Relaxed structures from a DFT study of these cases:
- MoO2Cl2 adsorbed on a full inhibitor layer of benzenethiol (bound by PhSH + NH2* → C6H5S* + NH3; 3.4 per nm²) on amorphous Si3N4 with 4.3 NH2 and 4.3 NH per nm²
- the reaction N-H* + MoO2Cl2 → N-MoO2Cl* + HCl at a full inhibitor layer of benzenethiol (bound by PhSH + NH2* → C6H5S* + NH3; 3.4 per nm²) on amorphous Si3N4 with 4.3 NH2 and 4.3 NH per nm²
- the reaction [C6H5S]* + MoO2Cl2 → Cl* + [C6H5S]MoO2Cl at a full inhibitor layer of benzenethiol (bound by PhSH + NH2* → C6H5S* + NH3; 3.4 per nm²) on amorphous Si3N4 with 4.3 NH2 and 4.3 NH per nm²
- MoO2Cl2 adsorbed on a full inhibitor layer of benzenethiol (bound by PhSH + NH2* → C6H5S* + NH3; 3.4 per nm²), less one molecule per cell, on amorphous Si3N4 with 4.3 NH2 and 4.3 NH per nm²
- the reaction N-H* + MoO2Cl2 → N-MoO2Cl* + HCl at a full inhibitor layer of benzenethiol (bound by PhSH + NH2* → C6H5S* + NH3; 3.4 per nm²), less one molecule per cell, on amorphous Si3N4 with 4.3 NH2 and 4.3 NH per nm²
- the reaction [C6H5S]* + MoO2Cl2 → Cl* + [C6H5S]MoO2Cl at a full inhibitor layer of benzenethiol (bound by PhSH + NH2* → C6H5S* + NH3; 3.4 per nm²), less one molecule per cell, on amorphous Si3N4 with 4.3 NH2 and 4.3 NH per nm²

They can include metastable forms and reference structures, such as a clean host or a free molecule. Learned potentials proposed many of the starting structures, and made any amorphous part.

A slab (C24Cl2H40MoN42O2S4Si31), relaxed in r2SCAN+rVV10 with the first 39 atoms held:
146
Lattice="10.7284 0 0 0.5929 10.8538 0 0 0 30" pbc="T T F"
H 2.188 4.547 6
H 5.754 2.33 6.18
H 10.494 4.261 6.169
H 3.997 7.335 6.398
H 6.981 8.052 6.417
H 3.483 2.948 6.589
H 6.258 10.457 6.727
H 5.228 4.859 6.786
Si 1.007 4.577 6.898
H 1.956 8.568 7.009
H 10.335 1.802 7.178
N 3.734 6.919 7.282
Si 5.192 1.868 7.478
N 3.711 2.662 7.536
N 8.811 6.255 7.483
H 2.967 10.382 7.474
N 5.474 0.144 7.553
H 8.732 0.884 7.606
H 11.187 8.916 7.608
N 0.959 6.191 7.706
Si 7.428 7.49 7.714
N 8.138 0.096 7.828
Si 4.791 5.75 7.882
Si 2.231 7.385 7.867
N 10.335 8.554 8.019
N 1.193 3.546 8.275
Si 10.277 6.88 8.401
N 3.258 10.443 8.433
Si 10.619 2.415 8.501
N 6.178 6.616 8.522
Si 6.697 0.455 8.707
N 6.376 2.136 8.839
Si 2.889 3.427 8.774
Si 9.291 9.658 8.783
Si 8.696 4.95 8.914
N 7.897 8.588 8.904
N 9.094 3.269 8.985
N 3.942 4.813 9.137
N 2.371 7.853 9.543
Si 2.253 0.796 9.614
N 0.535 1.133 9.552
Si 3.491 9.256 9.625
Si 7.49 3.033 9.835
N 9.799 5.962 9.776
N 7.274 4.744 9.89
N 3.049 2.278 10.021
N 4.989 8.643 10.019
Si 6.649 8.922 10.05
Si 6.43 6.206 10.219
N 7.119 10.534 10.346
N 9.659 10.502 10.319
Si 3.938 5.086 10.825
N 3.398 10.548 10.797
Si 10.523 0.283 10.902
Si 1.994 7.066 11.101
N 7.029 7.598 11.123
N 5.011 6.285 11.226
N 2.332 5.345 11.333
N 7.77 2.458 11.447
Si 10.053 5.763 11.433
Si 8.434 10.316 11.522
Si 3.652 2.456 11.642
N 4.661 3.792 11.632
Si 4.731 7.94 11.633
N 0.398 7.083 11.683
N 0.958 9.724 11.682
N 10.553 4.125 11.774
N 4.749 1.247 12.143
N 3.051 7.998 12.137
Si 4.382 10.706 12.219
N 10.498 1.392 12.251
Si 9.43 2.798 12.255
Si 1.441 4.265 12.411
Si 10.642 8.56 12.389
N 8.977 8.836 12.351
Si 6.451 1.719 12.523
N 8.766 6.032 12.514
H 4.955 4.104 12.553
Si 7.928 7.49 12.574
N 5.274 9.294 12.591
N 2.241 2.729 12.66
Si 2.187 9.368 12.835
N 7.364 0.341 12.895
H 8.575 5.262 13.154
N 2.366 0 13.294
Si 1.273 1.394 13.255
H 5.54 9.194 13.567
N 9.013 3.338 13.809
H 8.16 10.796 13.807
N 0.939 8.627 13.886
H 3.932 5.097 14.069
H 1.215 7.684 14.178
S 6.059 2.936 14.278
S 0.953 5.163 14.326
H 8.403 2.769 14.377
H 9.825 3.596 14.361
S 6.708 7.455 14.352
H 4.637 0.408 14.901
H 8.166 4.968 15.038
C 3.647 5.319 15.089
O 9.598 10.002 15.104
S 0.326 1.483 15.191
H 3.254 2.117 15.447
C 2.307 5.388 15.446
C 6.178 1.747 15.6
C 5.347 0.631 15.688
H 5.661 5.411 15.79
C 7.664 6.927 15.766
C 8.223 5.659 15.865
Mo 10.937 9.309 15.906
C 4.621 5.525 16.057
O 10.54 7.704 16.176
Cl 2.586 9.359 16.23
C 2.75 2.244 16.396
C 1.38 2.048 16.495
H 7.67 2.934 16.588
C 7.041 2.056 16.652
C 1.948 5.689 16.762
H 7.27 8.775 16.769
C 5.945 10.713 16.841
C 7.684 7.784 16.862
H 5.255 9.881 16.918
C 8.841 5.272 17.048
H 0.902 5.73 17.035
H 9.328 4.303 17.104
H 4.537 2.761 17.449
C 4.274 5.868 17.355
C 3.468 2.612 17.526
C 0.723 2.275 17.706
C 2.931 5.956 17.7
C 7.048 1.271 17.798
H 10.381 2.125 17.77
C 6.196 0.18 17.898
Cl 10.64 10.163 18.032
H 5.049 6.049 18.091
C 8.259 7.37 18.056
C 8.852 6.117 18.15
H 7.714 1.522 18.614
C 2.828 2.799 18.743
H 2.639 6.215 18.711
C 1.45 2.643 18.827
H 6.778 10.433 18.8
H 8.277 8.05 18.9
H 9.331 5.806 19.071
H 3.401 3.085 19.616
H 0.937 2.799 19.769

A slab (C24Cl2H40MoN42O2S4Si31), relaxed in r2SCAN+rVV10 with the first 39 atoms held:
146
Lattice="10.7284 0 0 0.5929 10.8538 0 0 0 30" pbc="T T F"
H 2.188 4.547 6
H 5.754 2.33 6.18
H 10.494 4.261 6.169
H 3.997 7.335 6.398
H 6.981 8.052 6.417
H 3.483 2.948 6.589
H 6.258 10.457 6.727
H 5.228 4.859 6.786
Si 1.007 4.577 6.898
H 1.956 8.568 7.009
H 10.335 1.802 7.178
N 3.734 6.919 7.282
Si 5.192 1.868 7.478
N 3.711 2.662 7.536
N 8.811 6.255 7.483
H 2.967 10.382 7.474
N 5.474 0.144 7.553
H 8.732 0.884 7.606
H 11.187 8.916 7.608
N 0.959 6.191 7.706
Si 7.428 7.49 7.714
N 8.138 0.096 7.828
Si 4.791 5.75 7.882
Si 2.231 7.385 7.867
N 10.335 8.554 8.019
N 1.193 3.546 8.275
Si 10.277 6.88 8.401
N 3.258 10.443 8.433
Si 10.619 2.415 8.501
N 6.178 6.616 8.522
Si 6.697 0.455 8.707
N 6.376 2.136 8.839
Si 2.889 3.427 8.774
Si 9.291 9.658 8.783
Si 8.696 4.95 8.914
N 7.897 8.588 8.904
N 9.094 3.269 8.985
N 3.942 4.813 9.137
N 2.371 7.853 9.543
N 0.543 1.134 9.537
Si 2.262 0.799 9.609
Si 3.49 9.256 9.625
Si 7.491 3.032 9.831
N 9.802 5.963 9.781
N 7.273 4.742 9.891
N 3.052 2.282 10.023
N 4.987 8.639 10.027
Si 6.649 8.916 10.052
Si 6.428 6.205 10.221
N 7.111 10.532 10.347
N 9.648 10.521 10.312
Si 3.928 5.094 10.824
N 3.422 10.557 10.788
Si 10.536 0.265 10.87
Si 1.978 7.08 11.114
N 7.044 7.588 11.113
N 5.008 6.289 11.232
N 2.322 5.352 11.336
N 7.773 2.449 11.443
Si 10.052 5.768 11.442
Si 8.43 10.333 11.517
Si 3.653 2.456 11.644
N 4.651 3.798 11.634
Si 4.709 7.942 11.638
N 1.001 9.682 11.557
N 0.387 7.091 11.717
N 10.546 4.122 11.781
N 4.756 1.251 12.149
N 10.505 1.368 12.228
Si 9.436 2.779 12.249
N 3.039 8.001 12.157
Si 4.393 10.703 12.21
N 8.968 8.854 12.344
Si 1.438 4.262 12.409
Si 10.645 8.603 12.377
Si 6.455 1.729 12.521
N 8.758 6.029 12.519
H 4.949 4.113 12.552
Si 7.932 7.494 12.566
N 5.287 9.287 12.594
N 2.236 2.724 12.66
Si 2.159 9.386 12.827
N 7.391 0.368 12.908
Si 1.272 1.378 13.228
H 8.558 5.265 13.159
N 2.377 0.002 13.28
H 5.447 9.165 13.592
N 9.03 3.284 13.82
H 8.026 10.727 13.792
N 0.85 8.875 13.86
H 3.934 5.086 14.088
S 6.061 2.968 14.262
H 9.845 3.579 14.35
S 0.949 5.137 14.33
H 8.484 2.661 14.397
S 6.726 7.457 14.369
H 4.802 0.362 14.924
H 8.187 4.942 15.012
C 3.639 5.235 15.119
S 0.292 1.354 15.156
H 3.666 7.364 15.438
O 9.325 9.756 15.439
H 3.218 1.931 15.499
C 2.289 5.277 15.465
C 6.231 1.823 15.612
Mo 10.871 9.085 15.644
C 5.482 0.651 15.716
Cl 3.51 8.641 15.667
H 5.656 5.298 15.832
C 7.664 6.883 15.778
C 8.232 5.618 15.853
C 4.614 5.37 16.107
O 10.567 7.486 16.073
C 2.688 2.073 16.432
C 1.308 1.918 16.487
H 7.615 3.131 16.593
C 7.06 2.207 16.667
C 1.931 5.508 16.798
H 7.256 8.702 16.825
C 7.673 7.712 16.898
C 6.134 10.755 16.881
C 8.851 5.209 17.029
H 5.504 9.88 16.973
H 9.35 4.245 17.061
H 0.885 5.554 17.066
C 4.258 5.621 17.424
H 4.457 2.53 17.543
C 3.382 2.412 17.587
H 10.277 2.013 17.714
C 0.624 2.148 17.683
Cl 0.99 9.83 17.651
C 7.129 1.437 17.821
C 2.91 5.701 17.759
C 6.364 0.285 17.933
C 8.855 6.027 18.15
C 8.253 7.277 18.082
H 5.027 5.754 18.175
H 7.769 1.754 18.637
C 1.327 2.486 18.829
C 2.711 2.603 18.787
H 2.612 5.897 18.782
H 6.988 10.547 18.841
H 8.262 7.937 18.942
H 9.339 5.701 19.063
H 3.265 2.862 19.681
H 0.791 2.643 19.758

A slab (C24ClH39MoN42O2S4Si31), relaxed in r2SCAN+rVV10 with the first 39 atoms held:
144
Lattice="10.7284 0 0 0.5929 10.8538 0 0 0 30" pbc="T T F"
H 2.188 4.547 6
H 5.754 2.33 6.18
H 10.494 4.261 6.169
H 3.997 7.335 6.398
H 6.981 8.052 6.417
H 3.483 2.948 6.589
H 6.258 10.457 6.727
H 5.228 4.859 6.786
Si 1.007 4.577 6.898
H 1.956 8.568 7.009
H 10.335 1.802 7.178
N 3.734 6.919 7.282
Si 5.192 1.868 7.478
N 3.711 2.662 7.536
N 8.811 6.255 7.483
H 2.967 10.382 7.474
N 5.474 0.144 7.553
H 8.732 0.884 7.606
H 11.187 8.916 7.608
N 0.959 6.191 7.706
Si 7.428 7.49 7.714
N 8.138 0.096 7.828
Si 4.791 5.75 7.882
Si 2.231 7.385 7.867
N 10.335 8.554 8.019
N 1.193 3.546 8.275
Si 10.277 6.88 8.401
N 3.258 10.443 8.433
Si 10.619 2.415 8.501
N 6.178 6.616 8.522
Si 6.697 0.455 8.707
N 6.376 2.136 8.839
Si 2.889 3.427 8.774
Si 9.291 9.658 8.783
Si 8.696 4.95 8.914
N 7.897 8.588 8.904
N 9.094 3.269 8.985
N 3.942 4.813 9.137
N 2.371 7.853 9.543
N 0.542 1.137 9.54
Si 2.26 0.799 9.609
Si 3.488 9.255 9.626
Si 7.491 3.031 9.833
N 9.799 5.963 9.78
N 7.274 4.742 9.892
N 3.055 2.278 10.018
N 4.988 8.642 10.027
Si 6.649 8.918 10.05
Si 6.431 6.205 10.221
N 7.11 10.532 10.346
N 9.646 10.527 10.311
Si 3.932 5.09 10.826
N 3.412 10.556 10.794
Si 10.53 0.275 10.875
Si 1.982 7.071 11.109
N 7.043 7.592 11.114
N 5.011 6.287 11.231
N 2.326 5.347 11.336
N 7.768 2.448 11.446
Si 10.052 5.763 11.44
Si 8.43 10.34 11.517
Si 3.652 2.455 11.639
N 4.654 3.796 11.639
Si 4.714 7.94 11.636
N 0.988 9.688 11.561
N 0.387 7.089 11.7
N 10.547 4.119 11.774
N 4.752 1.249 12.149
N 3.041 8.001 12.146
N 10.503 1.372 12.237
Si 4.39 10.702 12.213
Si 9.435 2.784 12.253
Si 1.438 4.26 12.415
Si 10.646 8.592 12.369
N 8.973 8.861 12.351
Si 6.448 1.736 12.526
N 8.76 6.033 12.519
H 4.923 4.106 12.569
Si 7.938 7.5 12.564
N 5.283 9.287 12.595
N 2.241 2.719 12.652
Si 2.159 9.385 12.801
N 7.386 0.372 12.909
Si 1.275 1.384 13.241
H 8.577 5.274 13.173
N 2.968 10.839 13.296
H 5.477 9.173 13.586
N 9.012 3.313 13.809
N 0.868 8.82 13.848
H 7.965 10.714 13.782
H 3.902 5.313 14.048
S 6.047 2.944 14.293
S 0.932 5.129 14.322
H 8.428 2.722 14.382
H 9.818 3.606 14.353
S 6.758 7.515 14.378
H 4.575 0.424 14.797
H 8.069 4.932 15.028
S 0.301 1.434 15.149
C 3.612 5.391 15.089
H 3.175 2.288 15.432
C 2.273 5.322 15.454
C 5.268 0.603 15.609
C 6.105 1.719 15.586
Mo 11.133 8.989 15.696
H 5.621 5.561 15.788
C 7.706 6.917 15.771
C 8.178 5.613 15.859
O 9.704 9.889 15.885
C 4.58 5.567 16.07
O 10.69 7.438 16.17
C 2.692 2.222 16.399
C 1.35 1.88 16.496
C 6.934 1.982 16.677
H 7.571 2.856 16.663
H 5.159 9.785 16.742
C 5.837 10.631 16.724
C 1.912 5.46 16.798
H 7.448 8.782 16.791
C 7.793 7.764 16.873
C 8.775 5.175 17.035
H 9.195 4.174 17.082
H 0.871 5.386 17.08
Cl 2.141 9.489 17.085
C 4.225 5.748 17.398
H 4.456 2.758 17.478
C 3.409 2.495 17.556
C 0.72 1.853 17.743
C 6.048 0.059 17.823
C 6.899 1.155 17.792
H 10.401 1.574 17.805
C 2.882 5.703 17.756
H 4.994 5.907 18.145
C 8.846 6.008 18.143
C 8.347 7.301 18.059
H 7.533 1.378 18.642
H 6.599 10.277 18.7
C 2.797 2.448 18.8
H 2.585 5.826 18.791
C 1.444 2.137 18.89
H 8.411 7.97 18.91
H 9.305 5.656 19.06
H 3.368 2.666 19.694
H 0.953 2.102 19.855

A slab (C24Cl2H40MoN42O2S4Si31), relaxed in r2SCAN+rVV10 with the first 39 atoms held:
146
Lattice="10.7284 0 0 0.5929 10.8538 0 0 0 30" pbc="T T F"
H 2.188 4.547 6
H 5.754 2.33 6.18
H 10.494 4.261 6.169
H 3.997 7.335 6.398
H 6.981 8.052 6.417
H 3.483 2.948 6.589
H 6.258 10.457 6.727
H 5.228 4.859 6.786
Si 1.007 4.577 6.898
H 1.956 8.568 7.009
H 10.335 1.802 7.178
N 3.734 6.919 7.282
Si 5.192 1.868 7.478
N 3.711 2.662 7.536
N 8.811 6.255 7.483
H 2.967 10.382 7.474
N 5.474 0.144 7.553
H 8.732 0.884 7.606
H 11.187 8.916 7.608
N 0.959 6.191 7.706
Si 7.428 7.49 7.714
N 8.138 0.096 7.828
Si 4.791 5.75 7.882
Si 2.231 7.385 7.867
N 10.335 8.554 8.019
N 1.193 3.546 8.275
Si 10.277 6.88 8.401
N 3.258 10.443 8.433
Si 10.619 2.415 8.501
N 6.178 6.616 8.522
Si 6.697 0.455 8.707
N 6.376 2.136 8.839
Si 2.889 3.427 8.774
Si 9.291 9.658 8.783
Si 8.696 4.95 8.914
N 7.897 8.588 8.904
N 9.094 3.269 8.985
N 3.942 4.813 9.137
N 2.371 7.853 9.543
Si 2.256 0.801 9.614
N 0.536 1.137 9.555
Si 3.482 9.259 9.63
Si 7.494 3.03 9.837
N 9.799 5.957 9.777
N 7.271 4.739 9.886
N 3.058 2.281 10.021
N 4.983 8.644 10.023
Si 6.643 8.92 10.039
Si 6.426 6.197 10.211
N 7.109 10.53 10.347
N 9.649 10.515 10.317
Si 3.928 5.092 10.826
N 3.406 10.559 10.798
Si 10.522 0.278 10.902
Si 1.967 7.072 11.106
N 7.052 7.583 11.081
N 5.013 6.288 11.228
N 2.313 5.344 11.307
Si 10.05 5.761 11.436
N 7.769 2.468 11.459
Si 8.429 10.335 11.515
Si 3.643 2.452 11.65
Si 4.701 7.938 11.627
N 0.959 9.708 11.642
N 4.629 3.807 11.678
N 11.1 7.087 11.697
N 10.546 4.127 11.791
N 3.039 7.996 12.14
N 4.752 1.249 12.15
Si 4.383 10.701 12.222
N 10.486 1.388 12.255
Si 9.431 2.801 12.281
Si 1.444 4.248 12.389
Si 10.643 8.576 12.438
N 8.953 8.86 12.383
Si 6.446 1.754 12.54
N 8.75 6.023 12.512
Si 7.941 7.491 12.508
N 2.218 2.696 12.647
H 4.859 4.158 12.605
N 5.283 9.28 12.59
N 7.396 0.388 12.899
Si 2.14 9.354 12.853
H 8.563 5.29 13.197
Si 1.261 1.352 13.257
N 2.967 10.821 13.306
H 5.484 9.137 13.571
N 9.048 3.346 13.849
H 8.042 10.749 13.777
N 0.883 8.75 13.877
S 5.99 2.971 14.296
S 1.167 5.18 14.325
Cl 6.855 7.385 14.289
H 9.854 3.696 14.36
H 8.508 2.767 14.474
H 1.009 7.974 14.514
H 3.147 7.211 14.838
H 5.883 0.165 15.178
S 0.335 1.41 15.202
C 2.698 5.147 15.235
C 3.423 6.327 15.4
H 3.147 0.277 15.518
C 6.693 2.099 15.67
H 2.493 3.102 15.818
C 6.498 0.731 15.871
C 3.06 4.009 15.95
S 9.482 7.109 16.124
C 4.478 6.367 16.303
C 2.735 0.561 16.477
C 1.45 1.1 16.548
H 7.54 3.902 16.48
H 5.016 7.292 16.463
C 7.397 2.838 16.626
C 4.123 4.052 16.842
H 0.537 9.208 16.942
C 7.056 0.099 16.974
C 4.828 5.235 17.03
H 7.493 9.889 17.108
C 10.918 7.093 17.184
H 4.391 3.158 17.393
C 0.877 8.295 17.419
H 10.853 4.966 17.541
C 3.482 0.407 17.641
H 5.073 10.846 17.577
H 5.646 5.28 17.741
C 0.93 1.465 17.797
H 10.661 1.886 17.848
C 7.906 2.208 17.755
C 0.63 5.896 17.773
C 7.758 0.836 17.923
O 6.948 7.664 17.926
Mo 8.498 7.048 18.212
C 1.972 8.296 18.262
H 2.505 9.221 18.443
H 8.419 2.807 18.499
C 1.717 5.921 18.634
O 8.311 5.429 18.67
H 8.173 0.341 18.794
C 2.971 0.783 18.877
C 1.685 1.308 18.949
C 2.381 7.115 18.881
H 2.058 4.998 19.088
H 3.238 7.126 19.543
H 3.568 0.663 19.773
H 1.266 1.605 19.904
Cl 9.315 8.248 19.973

A slab (C18ClH35N42S3Si31), relaxed in r2SCAN+rVV10 with the first 39 atoms held:
130
Lattice="10.7284 0 0 0.5929 10.8538 0 0 0 30" pbc="T T F"
H 2.188 4.547 6
H 5.754 2.33 6.18
H 10.494 4.261 6.169
H 3.997 7.335 6.398
H 6.981 8.052 6.417
H 3.483 2.948 6.589
H 6.258 10.457 6.727
H 5.228 4.859 6.786
Si 1.007 4.577 6.898
H 1.956 8.568 7.009
H 10.335 1.802 7.178
N 3.734 6.919 7.282
Si 5.192 1.868 7.478
N 3.711 2.662 7.536
N 8.811 6.255 7.483
H 2.967 10.382 7.474
N 5.474 0.144 7.553
H 8.732 0.884 7.606
H 11.187 8.916 7.608
N 0.959 6.191 7.706
Si 7.428 7.49 7.714
N 8.138 0.096 7.828
Si 4.791 5.75 7.882
Si 2.231 7.385 7.867
N 10.335 8.554 8.019
N 1.193 3.546 8.275
Si 10.277 6.88 8.401
N 3.258 10.443 8.433
Si 10.619 2.415 8.501
N 6.178 6.616 8.522
Si 6.697 0.455 8.707
N 6.376 2.136 8.839
Si 2.889 3.427 8.774
Si 9.291 9.658 8.783
Si 8.696 4.95 8.914
N 7.897 8.588 8.904
N 9.094 3.269 8.985
N 3.942 4.813 9.137
N 2.371 7.853 9.543
Si 2.258 0.8 9.615
N 0.539 1.14 9.556
Si 3.482 9.26 9.634
Si 7.488 3.033 9.84
N 9.805 5.952 9.771
N 7.27 4.741 9.884
N 3.056 2.282 10.022
N 4.982 8.64 10.028
Si 6.64 8.92 10.037
Si 6.428 6.2 10.213
N 7.111 10.531 10.339
N 9.654 10.525 10.31
Si 3.94 5.089 10.83
N 3.412 10.561 10.801
Si 10.525 0.285 10.905
Si 1.98 7.079 11.111
N 7.045 7.589 11.087
N 5.02 6.284 11.24
N 2.334 5.35 11.339
Si 10.063 5.758 11.425
N 7.753 2.475 11.473
Si 8.435 10.322 11.501
Si 3.651 2.45 11.646
N 4.658 3.789 11.642
Si 4.71 7.94 11.638
N 0.969 9.715 11.637
N 11.11 7.089 11.68
N 10.56 4.118 11.778
N 3.044 8.004 12.146
N 4.747 1.242 12.159
Si 4.378 10.694 12.236
N 10.485 1.4 12.256
Si 9.425 2.807 12.285
N 8.969 8.85 12.348
Si 1.446 4.256 12.392
Si 10.653 8.576 12.421
Si 6.445 1.716 12.531
N 8.745 6.007 12.472
Si 7.961 7.485 12.497
H 4.977 4.107 12.551
N 5.287 9.278 12.602
N 2.237 2.717 12.658
N 7.393 0.356 12.883
Si 2.14 9.362 12.865
H 8.628 5.294 13.195
Si 1.261 1.374 13.259
N 2.96 10.834 13.314
H 5.51 9.158 13.583
H 7.963 10.688 13.747
N 8.998 3.383 13.825
N 0.871 8.758 13.87
H 8.183 3.043 14.319
H 3.873 4.593 14.259
S 0.96 5.188 14.308
Cl 6.98 7.423 14.327
S 6.044 2.765 14.425
H 9.76 3.574 14.464
H 0.995 8.012 14.538
H 4.106 0.651 14.969
C 3.655 5.297 15.052
S 0.383 1.493 15.205
C 2.345 5.723 15.255
C 6.111 1.287 15.429
C 5.029 0.41 15.481
H 5.67 5.34 15.755
C 4.663 5.703 15.916
C 7.28 0.999 16.135
H 8.129 1.669 16.085
H 2.46 3.309 16.1
H 4.887 9.397 16.228
C 5.727 10.084 16.205
C 2.061 6.57 16.334
C 1.699 1.326 16.388
H 1.038 6.879 16.519
C 2.536 2.401 16.681
C 6.893 9.788 16.901
H 1.724 10.174 16.896
C 7.96 10.678 16.873
C 4.384 6.553 16.979
C 1.778 0.155 17.143
C 3.078 6.983 17.184
H 8.876 10.455 17.408
H 6.975 8.86 17.454
C 3.444 2.308 17.729
H 5.176 6.864 17.651
H 4.096 3.149 17.941
H 2.84 7.629 18.021
C 2.674 0.08 18.202
C 3.506 1.154 18.5
H 3.323 10.027 18.794
H 4.208 1.084 19.322

A slab (C18Cl2H37MoN43O2S3Si31), relaxed in r2SCAN+rVV10 with the first 39 atoms held:
137
Lattice="10.7284 0 0 0.5929 10.8538 0 0 0 27.5" pbc="T T F"
H 2.188 4.547 6
H 5.754 2.33 6.18
H 10.494 4.261 6.169
H 3.997 7.335 6.398
H 6.981 8.052 6.417
H 3.483 2.948 6.589
H 6.258 10.457 6.727
H 5.228 4.859 6.786
Si 1.007 4.577 6.898
H 1.956 8.568 7.009
H 10.335 1.802 7.178
N 3.734 6.919 7.282
Si 5.192 1.868 7.478
N 3.711 2.662 7.536
N 8.811 6.255 7.483
H 2.967 10.382 7.474
N 5.474 0.144 7.553
H 8.732 0.884 7.605
H 11.187 8.916 7.608
N 0.959 6.191 7.706
Si 7.428 7.49 7.714
N 8.138 0.096 7.828
Si 4.791 5.75 7.882
Si 2.231 7.385 7.867
N 10.335 8.554 8.019
N 1.193 3.546 8.275
Si 10.277 6.88 8.401
N 3.258 10.443 8.433
Si 10.619 2.415 8.501
N 6.178 6.616 8.522
Si 6.697 0.455 8.707
N 6.376 2.136 8.839
Si 2.889 3.427 8.774
Si 9.291 9.658 8.783
Si 8.696 4.95 8.914
N 7.897 8.588 8.904
N 9.094 3.269 8.985
N 3.942 4.813 9.137
N 2.371 7.853 9.543
Si 2.258 0.798 9.616
N 0.538 1.144 9.569
Si 3.479 9.261 9.634
Si 7.495 3.035 9.845
N 9.801 5.956 9.777
N 7.271 4.743 9.883
N 3.068 2.273 10.008
N 4.976 8.639 10.016
Si 6.633 8.92 10.033
Si 6.426 6.202 10.214
N 7.104 10.53 10.34
N 9.651 10.515 10.309
Si 3.941 5.085 10.828
N 3.412 10.562 10.806
Si 10.523 0.267 10.906
Si 1.979 7.069 11.105
N 7.03 7.596 11.094
N 5.013 6.285 11.231
N 2.329 5.34 11.323
Si 10.048 5.757 11.435
N 7.77 2.5 11.483
Si 8.427 10.288 11.496
Si 3.663 2.449 11.627
N 4.657 3.792 11.639
Si 4.712 7.939 11.627
N 0.971 9.691 11.625
N 0.39 7.063 11.702
N 10.547 4.119 11.795
N 3.045 7.991 12.144
N 4.747 1.247 12.175
Si 4.372 10.697 12.25
N 10.482 1.367 12.287
Si 9.437 2.8 12.305
N 8.983 8.827 12.335
Si 1.453 4.244 12.375
Si 10.655 8.557 12.418
Si 6.451 1.711 12.516
N 8.743 6.018 12.5
Si 7.929 7.492 12.528
N 2.233 2.705 12.613
H 4.968 4.076 12.566
N 5.269 9.278 12.597
N 7.32 0.294 12.855
Si 2.142 9.349 12.858
Si 1.276 1.369 13.228
H 8.54 5.287 13.177
N 2.943 10.825 13.317
H 5.58 9.197 13.56
H 7.867 0.204 13.705
N 9.067 3.306 13.88
N 0.87 8.765 13.869
S 6.153 2.847 14.346
S 0.977 5.126 14.326
S 6.776 7.431 14.348
H 9.726 3.888 14.382
H 3.65 6.41 14.386
H 8.45 2.813 14.506
H 0.973 8.047 14.574
N 0.922 1.697 14.949
H 6.834 10.725 14.855
H 0.676 2.687 15.04
O 9.059 0.52 15.113
H 1.82 1.593 15.429
C 5.298 1.728 15.436
C 3.422 5.988 15.36
H 9.204 8.673 15.369
C 2.26 5.238 15.545
C 7.999 6.896 15.528
C 5.578 0.365 15.55
H 6.978 5.042 15.902
C 9.071 7.719 15.869
C 7.808 5.679 16.182
H 4.217 3.389 16.264
H 5.153 6.817 16.304
Mo 10.104 0.753 16.422
C 4.434 2.332 16.352
C 4.259 6.224 16.445
C 5.617 10.483 16.591
H 5.856 9.428 16.67
C 1.959 4.717 16.807
Cl 1.773 10.207 16.813
H 1.051 4.142 16.947
C 9.954 7.315 16.862
O 10.027 2.359 16.951
H 10.788 7.955 17.129
C 8.68 5.299 17.195
C 3.9 1.588 17.398
C 4.202 0.238 17.529
C 9.751 6.116 17.535
H 8.526 4.356 17.706
C 3.949 5.73 17.707
C 2.796 4.975 17.885
H 3.246 2.075 18.113
Cl 9.504 10.598 18.098
H 10.428 5.822 18.329
H 4.383 10.516 18.348
H 4.605 5.936 18.545
H 2.544 4.582 18.863
